Relaxed surfaces of Ti2B2In (P-6m2)

Miller indices refer to the conventional cell with roughly a = 3.1 Å, c = 7.9 Å. A slab's termination, or an adsorbate's site, needn't be the most stable one. Unless it was free, the lattice is the bulk crystal's, which may come from another functional.

A (0001) slab (4 B, 2 In and 4 Ti atoms), relaxed in r2SCAN with the first 4 atoms held:
10
Lattice="3.0712 0 0 -1.5356 2.6598 0 0 0 28.0757" pbc="T T F"
In 0 1.773 12.829
Ti 0 0 15.247
B 1.536 0.887 16.777
B 0 1.773 16.777
Ti 0 0 7.366
B 1.536 0.887 8.894
B 0 1.773 8.88
Ti 0 0 10.413
Ti 0 0 18.31
In 0 1.773 20.739
